Relaxed structures from a DFT study of these cases:
- Ti on Ga's site with added H near the interface of amorphous Al2O3 on amorphous InGa3Zn2O8
- Ti on Ga's site near the interface of amorphous Al2O3 on amorphous InGa3Zn2O8

They can include metastable forms and reference structures, such as a clean host or a free molecule. Learned potentials proposed many of the starting structures, and made any amorphous part.

A periodic cell (Al52Ga29HIn10O158TiZn20, charge +2), relaxed in r2SCAN:
271
Lattice="11 0 0 0 11 0 0 0 25.3497" pbc="T T T"
O 7.844 9.364 0.217
Ga 8.323 3.887 0.265
O 0.282 9.912 0.285
In 2.51 3.902 0.419
Zn 7.408 0.274 0.559
Zn 3.612 0.678 0.658
O 5.606 7.205 0.725
Ga 5.537 5.236 0.922
Ga 9.577 9.101 0.918
Ga 3.431 7.344 0.976
O 3.683 5.47 1.147
O 8.947 5.461 1.11
O 5.818 3.186 1.192
In 10.977 6.196 1.21
O 1.515 7.729 1.182
O 8.991 2.818 1.629
O 3.012 2.292 1.658
Zn 10.934 2.88 1.697
O 3.297 10.117 1.722
O 0.391 1.002 1.771
Zn 1.452 9.697 1.891
O 6.274 0.327 2.15
O 9.009 10.531 2.134
O 0.795 4.483 2.306
O 9.878 7.78 2.314
Ga 6.059 2.067 2.587
Zn 8.321 6.382 2.745
O 6.025 5.491 2.76
O 3.941 7.831 2.753
Ga 10.307 0.37 3.138
O 7.282 7.981 3.085
Zn 8.695 3.639 3.297
Ga 5.64 7.274 3.25
Ga 2.825 1.978 3.424
Ga 3.88 9.874 3.429
In 7.324 10.002 3.417
O 0.401 9.827 3.606
O 4.659 2.516 3.834
Zn 4.776 4.533 3.815
O 0.981 6.728 3.897
Ga 10.727 8.07 3.937
O 7.272 2.401 3.957
Ga 1.284 4.827 4.049
O 2.882 0.333 4.147
O 10.026 1.842 4.28
O 8.758 5.22 4.293
Zn 2.835 7.136 4.283
O 5.452 9.81 4.379
O 1.762 2.938 4.543
O 3.146 5.196 4.653
O 8.664 10.659 4.93
O 2.995 8.896 5.046
O 5.205 7.232 5.105
Zn 1.628 10.298 5.127
Ga 8.348 1.497 5.217
Ga 5.542 2.418 5.506
O 5.952 4.231 5.574
O 10.07 8.002 5.63
Zn 10.727 2.926 5.831
O 0.566 4.702 5.81
Ga 4.689 8.864 5.914
O 6.708 1.164 6.171
In 7.858 4.946 6.192
Zn 4.899 5.803 6.275
In 2.495 3.795 6.437
O 8.803 2.859 6.498
Zn 10.734 6.314 6.529
O 4.091 2.381 6.694
In 9.163 9.563 6.672
O 0.628 10.277 6.739
O 4.601 10.405 7.014
O 7.138 9.137 7.203
O 0.989 2.497 7.449
Ga 6.379 10.796 7.389
O 9.193 5.756 7.481
O 1.266 7.055 7.504
O 6.325 5.984 7.619
Zn 1.515 0.645 7.715
O 3.729 5.022 7.655
O 4.293 8.012 7.752
Ga 0.864 8.766 7.852
O 8.847 0.24 8.058
Zn 2.952 6.687 8.254
Ga 4.454 1.835 8.401
In 8.054 2.192 8.474
O 10.115 8.904 8.528
O 6.129 1.109 8.734
In 6.279 7.805 8.697
Ga 3.905 9.721 8.674
O 3.138 0.656 8.847
Ga 5.459 4.739 8.826
O 7.14 3.966 9.04
O 2.107 9.336 9.041
Ga 0.384 2.742 9.218
Zn 8.819 5.121 9.245
O 9.668 3.224 9.545
O 4.477 3.236 9.6
O 0.279 0.846 9.668
O 5.512 9.61 9.668
Ga 9.608 10.903 9.762
O 1.63 3.952 9.887
O 4.895 6.17 9.963
O 7.81 7.217 9.981
Ga 9.519 7.893 9.952
Zn 1.94 0 10.332
O 10.217 6.255 10.282
O 8.235 0.986 10.549
Zn 6.31 0.205 10.578
Ga 3.103 3.259 10.806
O 9.777 9.458 11.019
O 2.404 6.851 11.065
In 0.745 5.357 11.255
O 3.045 9.826 11.389
O 2.438 1.694 11.52
Ti 4.259 6.344 11.618
In 9.153 2.58 11.681
Zn 7.713 6.296 11.745
O 5.332 1.051 12.049
O 3.67 4.597 12.022
Ga 2.099 8.44 12.008
O 10.954 3.546 12.107
O 8.174 4.483 12.117
O 5.864 6.95 12.379
Zn 3.676 0.264 12.564
O 10.281 0.995 12.808
Ga 1.053 1.461 12.822
O 8.417 7.825 12.936
Ga 9.773 9.123 12.871
O 0.56 8.319 13.024
H 4.181 8.585 13.046
O 3.6 7.815 13.163
O 0.724 5.635 13.333
Ga 6.198 1.865 13.421
O 1.992 10.99 13.543
O 8.043 2.106 13.597
Ga 6.725 8.214 13.616
O 6.012 3.679 13.676
Zn 4.154 4.124 13.823
Al 7.833 4.114 13.819
O 6.46 10.002 13.79
Al 0.164 4.05 13.894
O 1.383 2.748 14.022
Al 0.69 7.057 14.323
O 9.662 10.002 14.467
Ga 9.419 0.927 14.591
O 9.513 4.045 14.595
O 7.479 5.646 14.759
O 4.196 5.738 15.024
O 5.491 1.357 15.112
Al 3.77 7.564 15.123
O 5.772 7.613 15.15
Al 2.075 10.481 15.223
O 2.1 6.85 15.295
O 3.46 9.366 15.263
Al 6.43 10.825 15.337
O 10.323 7.276 15.354
O 3.317 3.444 15.506
Al 5.882 5.781 15.647
Al 8.765 6.486 15.746
O 10.539 1.921 15.848
Al 1.48 2.517 15.813
O 0.842 4.309 15.789
Al 2.527 5.133 15.844
O 8.029 0.378 15.9
Al 9.966 8.999 15.996
O 0.698 9.665 16.043
O 2.326 0.991 16.066
O 8.28 8.214 16.096
Al 4.799 2.687 16.19
Al 9.783 3.546 16.382
O 5.834 4.123 16.478
O 5.79 9.787 16.584
Al 6.654 8.216 16.799
O 8.998 5.171 16.932
O 8.11 2.859 16.954
O 4.046 7.647 17.046
Al 4.139 9.404 16.973
O 6.717 6.365 17.198
Al 7.339 4.404 17.396
Al 7.983 1.195 17.49
O 2.617 5.296 17.589
O 4.367 1.957 17.69
O 2.881 10.251 17.696
O 1.593 2.607 17.762
Al 1.157 9.651 17.791
Al 2.723 1.075 17.945
O 10.23 9.139 18.087
O 10.373 3.491 18.178
Al 2.859 6.956 18.166
O 1.439 7.982 18.248
O 6.581 0.601 18.363
Al 1.262 4.348 18.374
O 9.421 0.849 18.454
Al 10.966 1.833 18.545
O 6.926 8.51 18.526
O 0.921 0.248 18.583
O 0.196 5.749 18.567
Al 9.542 5.067 18.941
Al 7.314 6.806 18.981
Al 10.804 7.446 18.973
O 7.579 4.77 19.108
O 9.062 6.863 19.082
Al 5.205 1.547 19.239
Al 9.538 10.3 19.338
O 4.702 9.349 19.499
Al 6.433 10.002 19.497
O 3.406 0.979 19.695
O 3.51 6.781 19.766
O 1.958 4.265 20.083
O 6.005 6.41 20.112
O 0.528 1.934 20.248
O 6.057 2.856 20.183
O 8.061 10.196 20.231
Al 1.069 0.182 20.472
Al 6.203 4.654 20.548
Al 4.94 7.835 20.546
O 5.689 0.407 20.621
O 2.165 9.755 20.587
O 9.882 4.729 20.663
O 0.243 7.492 20.695
Al 3.851 10.487 20.652
O 10.53 10.334 20.764
Al 3.019 5.5 20.853
Al 1.39 3.035 21.253
O 4.441 4.588 21.4
O 6.325 8.726 21.353
Al 1.79 8.177 21.53
Al 6.674 1.699 21.551
Al 0.128 5.827 21.561
O 3.682 8.212 21.843
O 8.353 2.378 21.941
Al 7.688 9.645 21.879
O 7.266 4.886 22.029
O 1.88 6.274 21.951
Al 8.943 4.225 22.093
O 1.068 0.443 22.268
O 2.756 2.458 22.271
O 0.493 3.994 22.394
O 3.956 10.921 22.488
Al 10.69 10.219 22.588
Al 4.212 3.378 22.67
O 9.16 9.086 22.722
O 7.096 0.142 22.767
O 9.846 5.983 22.816
O 5.699 2.449 22.858
Al 2.544 0.828 23.041
O 0.884 8.861 23.032
Al 6.641 5.774 23.428
O 5.069 6.401 23.423
Al 9.317 7.484 23.534
Al 4.264 7.914 23.452
Al 5.437 10.808 23.485
Al 8.756 1.728 23.553
O 10.059 0.556 23.91
O 9.329 3.6 23.925
O 7.637 7.133 23.995
Al 0.098 3.982 24.069
O 5.476 9.128 24.064
O 4.109 3.483 24.436
O 2.953 8.041 24.621
O 2.161 0.562 24.703
Al 5.759 2.588 24.754
O 6.702 4.603 24.816
Al 1.123 8.417 24.772
O 5.221 0.83 24.918
O 7.58 1.961 24.872
O 0.969 5.193 24.979
O 10.33 7.724 24.978
Al 6.637 8.195 25.037
O 0.59 2.627 25.101
Al 0.463 0.768 25.249

A periodic cell (Al52Ga29HIn10O158TiZn20, charge +2), relaxed in HSE06:
271
Lattice="11 0 0 0 11 0 0 0 25.3497" pbc="T T T"
Ga 8.359 3.892 0.209
O 7.833 9.363 0.241
O 0.283 9.903 0.289
In 2.524 3.885 0.394
Zn 7.267 0.247 0.541
Zn 3.6 0.682 0.654
O 5.607 7.191 0.72
Ga 5.543 5.229 0.921
Ga 9.572 9.101 0.933
Ga 3.439 7.319 0.969
O 3.688 5.45 1.122
O 8.938 5.461 1.129
O 5.806 3.169 1.191
In 10.963 6.182 1.203
O 1.515 7.702 1.174
O 8.979 2.845 1.615
O 0.374 1.01 1.732
O 2.99 2.301 1.669
Zn 10.922 2.892 1.651
O 3.292 10.141 1.755
Zn 1.461 9.653 1.88
O 6.265 0.334 2.196
O 9.02 10.482 2.205
O 0.738 4.493 2.345
O 9.887 7.776 2.325
Ga 6.06 2.081 2.604
Zn 8.322 6.424 2.737
O 3.936 7.82 2.747
O 5.998 5.491 2.759
Ga 10.345 0.366 3.102
O 7.253 7.991 3.094
Zn 8.618 3.712 3.236
Ga 5.623 7.268 3.262
Ga 2.821 2.005 3.444
In 7.32 9.997 3.433
Ga 3.875 9.914 3.454
O 0.412 9.817 3.604
O 4.659 2.533 3.845
Zn 4.75 4.558 3.833
O 0.964 6.738 3.932
O 7.281 2.418 3.96
Ga 10.713 8.074 3.957
Ga 1.264 4.839 4.071
O 2.877 0.363 4.173
O 10.05 1.723 4.341
O 8.71 5.247 4.29
Zn 2.813 7.151 4.265
O 5.446 9.803 4.393
O 1.77 2.966 4.57
O 3.13 5.219 4.683
O 2.993 8.911 5.036
O 5.205 7.223 5.129
Zn 1.612 10.306 5.128
O 8.488 10.639 5.064
Ga 8.344 1.508 5.213
Ga 5.508 2.481 5.529
O 5.922 4.277 5.574
O 10.056 8.02 5.651
Zn 10.736 2.913 5.824
O 0.547 4.705 5.828
Ga 4.67 8.84 5.898
O 6.695 1.277 6.232
In 7.834 4.965 6.173
Zn 4.815 5.822 6.332
O 8.804 2.878 6.483
In 2.464 3.849 6.488
Zn 10.746 6.324 6.588
O 4.079 2.437 6.727
In 9.136 9.549 6.727
O 0.632 10.248 6.752
O 4.622 10.396 6.985
Ga 6.385 10.839 7.322
O 7.119 9.177 7.4
O 0.973 2.517 7.477
O 9.155 5.765 7.474
O 6.296 5.955 7.629
O 1.297 7.032 7.578
O 3.668 5.066 7.731
Zn 1.399 0.648 7.77
O 4.258 8.027 7.801
Ga 0.844 8.734 7.861
O 8.88 0.272 8.1
Ga 4.433 1.839 8.412
In 8.058 2.211 8.442
O 10.097 8.865 8.518
Ga 3.794 9.752 8.543
Zn 2.891 6.674 8.65
In 6.199 7.73 8.715
O 3.117 0.645 8.805
O 6.095 1.049 8.759
Ga 5.415 4.748 8.866
O 7.103 3.941 9.037
O 2.055 9.373 9.058
Ga 0.376 2.762 9.244
Zn 8.802 5.098 9.224
O 9.655 3.229 9.546
O 4.46 3.217 9.629
O 0.288 0.863 9.694
Ga 9.606 10.955 9.813
O 1.614 3.965 9.912
O 5.237 9.647 9.889
O 4.881 6.214 9.982
O 7.737 7.31 10.01
Ga 9.46 7.919 9.953
O 10.113 6.265 10.339
Zn 1.994 0.005 10.37
Zn 6.335 0.447 10.642
O 8.238 1.049 10.576
H 4.636 9.483 10.656
Ga 3.081 3.271 10.833
O 2.377 6.835 10.821
O 9.746 9.483 11.015
In 0.713 5.398 11.239
O 3.103 9.777 11.425
O 2.431 1.687 11.513
In 9.157 2.627 11.709
Ti 4.273 6.338 11.726
Zn 7.746 6.311 11.76
O 3.663 4.586 12.045
Ga 2.195 8.329 12.016
O 5.297 1.074 12.126
O 10.964 3.568 12.1
O 8.159 4.483 12.139
O 5.888 6.926 12.384
Zn 3.683 0.183 12.661
O 10.28 1.048 12.811
Ga 1.053 1.496 12.818
O 8.399 7.854 12.931
Ga 9.793 9.1 12.867
O 0.586 8.304 12.982
O 3.477 7.473 13.072
O 0.722 5.643 13.313
O 1.949 0.009 13.531
Ga 6.202 1.884 13.477
O 8.042 2.117 13.615
Ga 6.687 8.249 13.585
O 6.012 3.689 13.712
Zn 4.141 4.111 13.847
Al 7.837 4.118 13.843
O 6.505 10.043 13.791
Al 0.175 4.063 13.891
O 1.403 2.773 14.021
Al 0.707 7.06 14.306
O 9.69 10.012 14.446
Ga 9.437 0.94 14.586
O 9.53 4.049 14.594
O 7.487 5.638 14.783
Al 3.746 7.517 14.941
O 4.198 5.707 15.045
O 5.767 7.609 15.11
O 3.411 9.329 15.131
O 5.512 1.364 15.151
Al 2.032 10.472 15.193
O 2.086 6.827 15.315
O 10.313 7.287 15.313
Al 6.467 10.836 15.344
O 3.317 3.431 15.537
Al 5.88 5.786 15.653
O 10.556 1.925 15.842
Al 1.499 2.515 15.816
O 0.844 4.302 15.807
Al 8.763 6.497 15.753
O 8.062 0.382 15.907
Al 2.532 5.136 15.871
Al 9.965 8.998 15.968
O 0.692 9.652 16.043
O 2.322 0.968 16.053
O 8.282 8.225 16.1
Al 4.811 2.7 16.216
Al 9.825 3.562 16.382
O 5.849 4.128 16.502
O 5.77 9.789 16.545
Al 6.633 8.216 16.777
Al 4.105 9.373 16.794
O 9.023 5.18 16.932
O 8.143 2.868 16.958
O 4.061 7.642 16.994
O 6.732 6.379 17.185
Al 7.369 4.414 17.386
Al 8.024 1.207 17.487
O 2.626 5.297 17.61
O 2.919 10.21 17.649
O 4.372 1.945 17.695
O 1.612 2.589 17.76
Al 1.177 9.629 17.784
Al 2.743 1.038 17.933
O 10.258 9.13 18.097
O 10.398 3.485 18.183
Al 2.905 6.969 18.151
O 1.461 7.965 18.243
O 6.606 0.611 18.345
Al 1.272 4.34 18.378
O 9.447 0.834 18.463
Al -0.001 1.823 18.539
O 6.918 8.526 18.5
O 0.967 0.233 18.577
O 0.203 5.736 18.596
Al 9.548 5.068 18.961
Al 7.332 6.826 18.959
Al 10.826 7.44 18.969
O 7.59 4.788 19.097
O 9.077 6.869 19.077
Al 5.211 1.544 19.235
Al 9.552 10.275 19.336
Al 6.454 10.049 19.436
O 4.77 9.363 19.601
O 3.46 0.934 19.684
O 3.548 6.791 19.761
O 6.045 2.904 20.141
O 1.979 4.253 20.079
O 6.042 6.438 20.114
O 0.561 1.918 20.242
O 8.066 10.119 20.216
Al 1.074 0.167 20.472
Al 6.22 4.693 20.54
O 5.79 0.455 20.637
Al 4.982 7.844 20.601
O 2.167 9.741 20.585
O 9.87 4.709 20.68
O 0.258 7.498 20.686
Al 3.842 10.456 20.669
Al 3.034 5.504 20.83
O 10.53 10.339 20.765
Al 1.397 3.038 21.249
O 4.454 4.6 21.404
Al 6.669 1.807 21.482
Al 0.131 5.828 21.544
Al 1.8 8.155 21.529
O 6.33 8.669 21.517
O 1.889 6.266 21.924
O 3.679 8.212 21.86
Al 7.715 9.596 21.873
O 8.341 2.353 21.96
O 7.268 4.874 22.034
Al 8.953 4.21 22.139
O 1.089 0.416 22.264
O 2.767 2.449 22.255
O 0.509 3.997 22.39
O 3.987 10.929 22.476
Al 10.713 10.188 22.583
Al 4.218 3.373 22.655
O 9.185 9.062 22.71
O 7.209 0.115 22.84
O 5.699 2.427 22.842
O 9.872 6.026 22.786
Al 2.559 0.824 23.031
O 0.898 8.839 23.036
Al 6.651 5.773 23.433
O 5.089 6.419 23.434
Al 8.556 1.397 23.461
Al 9.33 7.48 23.54
Al 4.28 7.928 23.465
Al 5.468 10.807 23.465
O 10.04 0.485 23.87
O 9.326 3.739 23.931
O 7.655 7.12 24.018
Al 0.088 3.972 24.058
O 5.471 9.149 24.104
O 4.113 3.456 24.419
O 2.962 8.038 24.632
O 2.165 0.559 24.689
Al 5.778 2.597 24.75
O 6.688 4.584 24.815
Al 1.124 8.402 24.775
O 5.248 0.818 24.915
O 7.586 1.936 24.851
O 0.974 5.152 25.003
O 10.33 7.723 24.991
Al 6.64 8.183 25.037
O 0.574 2.603 25.068
Al 0.452 0.756 25.216

A periodic cell (Al52Ga29HIn10O158TiZn20, charge +2), relaxed in HSE06:
271
Lattice="11 0 0 0 11 0 0 0 25.3497" pbc="T T T"
Ga 8.369 3.903 0.212
O 7.868 9.362 0.225
O 0.284 9.898 0.283
In 2.531 3.89 0.4
Zn 7.494 0.29 0.651
Zn 3.601 0.678 0.656
O 5.617 7.192 0.713
Ga 5.548 5.231 0.919
Ga 9.588 9.08 0.92
Ga 3.442 7.321 0.971
O 3.694 5.455 1.127
O 8.95 5.46 1.138
O 5.808 3.172 1.194
In 10.972 6.18 1.206
O 1.518 7.703 1.171
O 8.974 2.837 1.613
Zn 10.92 2.889 1.647
O 0.367 1.006 1.73
O 2.983 2.299 1.666
O 3.278 10.143 1.76
Zn 1.45 9.654 1.885
O 6.279 0.33 2.171
O 8.993 10.52 2.162
O 0.744 4.487 2.33
O 9.877 7.78 2.317
Ga 6.037 2.068 2.598
Zn 8.314 6.411 2.744
O 3.935 7.822 2.741
O 5.999 5.489 2.757
Ga 10.325 0.371 3.097
O 7.25 7.99 3.089
Zn 8.604 3.686 3.247
Ga 5.619 7.265 3.261
Ga 2.802 1.994 3.438
In 7.294 9.993 3.435
Ga 3.851 9.907 3.461
O 0.375 9.815 3.597
O 4.64 2.517 3.838
Zn 4.742 4.548 3.821
O 0.951 6.736 3.906
O 7.257 2.4 3.959
Ga 10.693 8.064 3.959
Ga 1.254 4.837 4.061
O 2.84 0.354 4.172
O 10.016 1.733 4.324
O 8.689 5.23 4.294
Zn 2.803 7.144 4.252
O 5.426 9.806 4.393
O 1.749 2.961 4.554
O 3.114 5.213 4.654
O 2.973 8.906 5.022
O 8.483 10.629 5.045
O 5.191 7.221 5.116
Zn 1.581 10.29 5.128
Ga 8.319 1.496 5.218
Ga 5.487 2.467 5.525
O 5.896 4.265 5.566
O 10.01 7.985 5.639
Zn 10.699 2.913 5.809
O 0.519 4.698 5.807
Ga 4.65 8.834 5.902
O 6.676 1.266 6.241
In 7.8 4.962 6.179
Zn 4.782 5.821 6.314
O 8.775 2.867 6.485
In 2.433 3.822 6.47
Zn 10.707 6.295 6.596
O 4.053 2.415 6.711
In 9.088 9.517 6.714
O 0.565 10.214 6.732
O 4.591 10.41 6.972
Ga 6.356 10.827 7.333
O 0.925 2.486 7.436
O 7.067 9.152 7.376
O 9.122 5.736 7.498
O 6.266 5.952 7.616
O 1.266 7.006 7.557
Zn 1.348 0.615 7.746
O 3.629 5.044 7.685
O 4.221 8.032 7.749
Ga 0.788 8.697 7.85
O 8.802 0.243 8.093
Ga 4.387 1.822 8.402
In 7.999 2.198 8.435
O 10.034 8.816 8.504
Ga 3.745 9.747 8.513
Zn 2.848 6.641 8.664
In 6.137 7.717 8.718
O 3.061 0.636 8.784
O 6.051 1.038 8.768
Ga 5.348 4.741 8.836
O 7.037 3.928 9.027
O 2.005 9.367 9.016
Ga 0.312 2.739 9.193
Zn 8.736 5.06 9.245
O 9.596 3.194 9.546
O 4.391 3.208 9.61
O 0.229 0.845 9.651
Ga 9.557 10.938 9.794
O 1.527 3.945 9.867
O 4.722 6.233 9.872
O 5.168 9.635 9.875
Ga 9.377 7.899 9.954
O 7.629 7.385 10.093
Zn 1.918 10.977 10.339
O 9.972 6.232 10.382
Zn 6.294 0.425 10.644
O 8.203 1.017 10.591
H 4.561 9.468 10.636
Ga 2.986 3.246 10.792
O 2.157 6.81 10.763
O 9.767 9.472 10.993
In 0.623 5.377 11.237
O 3.019 9.761 11.394
O 2.381 1.649 11.475
In 9.149 2.587 11.719
Ti 4.255 6.206 11.69
Zn 7.713 6.313 11.845
Ga 2.153 8.269 11.947
O 10.976 3.521 12.117
O 3.489 4.503 12.056
O 5.296 0.998 12.174
O 8.209 4.443 12.165
O 5.812 6.239 12.338
Zn 3.627 0.178 12.599
O 10.28 1.003 12.817
Ga 1.034 1.526 12.806
Ga 9.875 9.157 12.838
O 3.534 7.487 12.946
O 8.431 7.915 12.958
O 0.6 8.33 13.032
O 0.578 5.677 13.335
O 1.937 0.038 13.529
Ga 6.231 1.759 13.54
O 8.066 2.062 13.668
O 6.04 3.59 13.749
Zn 4.197 4.088 13.79
Al 0.163 4.064 13.907
Al 7.843 4.069 13.852
O 1.395 2.778 14.036
O 6.676 10.262 13.994
Ga 7.193 8.551 14.142
Al 0.661 7.076 14.354
O 9.661 10.007 14.459
Ga 9.447 0.947 14.617
O 9.53 3.997 14.626
O 7.523 5.627 14.77
Al 3.79 7.527 14.75
O 4.224 5.727 14.992
O 5.775 7.64 15.041
O 3.4 9.302 15.107
O 2.129 6.851 15.248
Al 2.045 10.496 15.172
O 5.548 1.414 15.27
O 10.287 7.327 15.426
O 3.334 3.461 15.527
Al 5.906 5.792 15.581
Al 6.52 10.965 15.582
Al 1.533 2.533 15.818
O 0.873 4.325 15.82
Al 2.569 5.163 15.84
Al 8.726 6.497 15.812
O 10.586 1.917 15.884
O 8.127 8.282 15.937
Al 9.973 9.06 16.009
O 0.705 9.691 16.03
O 8.17 0.377 16.055
O 2.363 0.981 16.054
Al 4.816 2.76 16.243
Al 9.842 3.552 16.4
O 5.856 4.182 16.51
O 5.742 9.803 16.597
Al 6.457 8.171 16.845
Al 4.08 9.369 16.753
O 9.049 5.176 16.95
O 8.148 2.889 16.999
O 6.809 6.388 17.141
O 4.227 7.667 17.085
Al 7.375 4.437 17.394
Al 8.078 1.256 17.586
O 2.672 5.337 17.585
O 2.937 10.22 17.64
O 4.383 2.001 17.725
O 1.646 2.603 17.765
Al 1.204 9.655 17.762
Al 2.775 1.054 17.933
O 10.241 9.153 18.038
O 10.425 3.49 18.191
Al 2.971 6.995 18.155
O 1.496 7.982 18.2
O 6.616 0.623 18.337
Al 1.322 4.36 18.355
O 6.946 8.519 18.505
O 0.986 0.238 18.576
O 9.481 0.874 18.556
Al 0.041 1.84 18.553
O 0.241 5.741 18.573
Al 9.586 5.071 18.945
Al 10.874 7.436 18.943
Al 7.373 6.828 18.981
O 9.121 6.886 19.041
O 7.608 4.825 19.101
Al 5.224 1.562 19.248
Al 9.573 10.279 19.345
Al 6.47 10.056 19.439
O 4.8 9.368 19.627
O 3.483 0.93 19.686
O 3.557 6.809 19.781
O 6.074 2.919 20.142
O 2.002 4.267 20.072
O 6.054 6.447 20.105
O 8.083 10.114 20.216
O 0.605 1.919 20.251
Al 1.101 0.167 20.474
Al 6.232 4.706 20.55
O 5.822 0.471 20.634
Al 5.005 7.851 20.623
O 2.192 9.74 20.58
O 9.888 4.725 20.668
O 0.296 7.5 20.658
Al 3.862 10.458 20.682
Al 3.048 5.514 20.839
O 10.563 10.32 20.76
Al 1.423 3.053 21.25
O 4.469 4.606 21.403
Al 6.687 1.822 21.492
Al 0.148 5.838 21.537
Al 1.825 8.16 21.53
O 6.361 8.654 21.534
O 1.901 6.27 21.933
O 3.697 8.222 21.873
Al 7.728 9.604 21.882
O 8.361 2.364 21.966
O 7.286 4.889 22.034
Al 8.974 4.23 22.139
O 1.111 0.41 22.265
O 2.785 2.459 22.262
O 0.515 4.003 22.385
O 4.011 10.938 22.477
Al 10.734 10.185 22.584
Al 4.234 3.388 22.667
O 9.203 9.068 22.708
O 7.219 0.124 22.84
O 5.722 2.452 22.846
O 9.877 6.041 22.763
Al 2.579 0.828 23.037
O 0.914 8.833 23.031
Al 6.665 5.778 23.44
O 5.101 6.42 23.422
Al 8.561 1.391 23.458
Al 9.338 7.485 23.537
Al 4.298 7.932 23.477
Al 5.481 10.82 23.497
O 10.05 0.485 23.866
O 9.337 3.764 23.934
O 7.668 7.124 24.024
Al 0.101 3.972 24.058
O 5.485 9.156 24.114
O 4.125 3.482 24.424
O 2.973 8.038 24.634
O 2.164 0.554 24.688
Al 5.779 2.59 24.762
O 6.702 4.589 24.82
Al 1.136 8.396 24.772
O 5.204 0.853 24.901
O 7.603 1.923 24.86
O 0.985 5.153 24.999
O 10.348 7.711 24.981
Al 6.657 8.195 25.046
O 0.574 2.601 25.066
Al 0.458 0.755 25.214
